Relaxed crystal structures

CdHf3N4 (Pm-3m), relaxed in r2SCAN:
{"group": "Pm-3m", "cell": {"a": 4.573}, "sites": [["Cd", "1a", 0, 0, 0], ["Hf", "3c", 0, 0.5, 0.5], ["N", "1b", 0.5, 0.5, 0.5], ["N", "3d", 0.5, 0, 0]]}

In3SnN4 (P-43m), relaxed in r2SCAN:
{"group": "P-43m", "cell": {"a": 5.024}, "sites": [["Sn", "1a", 0, 0, 0], ["In", "3c", 0, 0.5, 0.5], ["N", "4e", 0.2441, 0.2441, 0.2441]]}
